Relaxed structures from a DFT study of gaseous Mo(NMe2)3; name: tris(dimethylamido)molybdenum

They can include metastable forms and fragments. An ion may have rearranged or come apart. Learned potentials proposed many of the starting structures.

The neutral form of Mo(NMe2)3 (6 C, 18 H, 1 Mo and 3 N atoms, quartet), relaxed in ωB97X-D3(BJ):
28
pbc="F F F"
Mo 0 0.001 -0.002
C 2.294 -1.821 0.709
N 1.465 -1.258 -0.337
C 1.836 -1.726 -1.657
H 2.224 -2.927 0.739
H 1.982 -1.442 1.697
H 3.362 -1.559 0.573
H 1.182 -1.278 -2.424
H 2.881 -1.457 -1.91
H 1.746 -2.828 -1.743
C 0.651 2.63 1.32
N 0.362 1.925 0.088
C 0.367 2.797 -1.069
H 0.636 1.935 2.176
H -0.095 3.425 1.524
H 1.65 3.109 1.296
H 1.352 3.285 -1.211
H -0.393 3.599 -0.984
H 0.145 2.225 -1.985
C -2.787 -0.798 -0.831
N -1.826 -0.666 0.246
C -2.361 -1.081 1.526
H -3.12 -1.847 -0.958
H -3.69 -0.181 -0.653
H -2.344 -0.471 -1.786
H -1.602 -0.968 2.318
H -3.243 -0.477 1.82
H -2.676 -2.144 1.515

The cation of Mo(NMe2)3 (6 C, 18 H, 1 Mo and 3 N atoms, charge +1, triplet), relaxed in ωB97X-D3(BJ):
28
pbc="F F F"
Mo 0.159 -0.306 0.615
C 2.813 -0.731 -0.584
N 1.476 -1.263 -0.32
C 1.185 -2.517 -1.014
H 3.575 -1.449 -0.242
H 2.963 0.216 -0.048
H 2.951 -0.559 -1.665
H 0.167 -2.861 -0.78
H 1.278 -2.384 -2.106
H 1.895 -3.296 -0.693
C -0.039 2.268 1.838
N 0.463 1.557 0.665
C 0.836 2.413 -0.454
H -0.376 1.551 2.611
H -0.886 2.926 1.581
H 0.76 2.875 2.295
H 1.666 3.078 -0.165
H -0.016 3.037 -0.775
H 1.164 1.801 -1.307
C -2.22 -0.947 -1.131
N -1.628 -0.733 0.182
C -2.58 -0.464 1.256
H -2.856 -1.847 -1.12
H -2.84 -0.084 -1.428
H -1.43 -1.089 -1.883
H -2.045 -0.211 2.193
H -3.248 0.377 1.004
H -3.188 -1.357 1.474

The anion of Mo(NMe2)3 (6 C, 18 H, 1 Mo and 3 N atoms, charge -1, triplet), relaxed in ωB97X-D3(BJ):
28
pbc="F F F"
Mo 0 -0.001 0
C 1.631 -1.67 -1.969
N 1.433 -1.256 -0.602
C 2.404 -1.864 0.274
H 2.641 -1.39 -2.35
H 0.882 -1.197 -2.623
H 1.54 -2.775 -2.09
H 2.238 -1.537 1.311
H 2.347 -2.978 0.253
H 3.449 -1.594 -0.008
C 0.861 2.654 1.238
N 0.36 1.962 0.076
C 0.152 2.872 -1.024
H 1.015 1.945 2.066
H 0.157 3.444 1.591
H 1.834 3.161 1.037
H 1.093 3.389 -1.324
H -0.584 3.672 -0.772
H -0.229 2.328 -1.901
C -2.904 -0.865 -0.379
N -1.792 -0.708 0.526
C -2.143 -1.127 1.861
H -3.246 -1.925 -0.443
H -3.789 -0.264 -0.064
H -2.619 -0.541 -1.392
H -1.284 -1.001 2.538
H -2.994 -0.536 2.276
H -2.452 -2.198 1.897
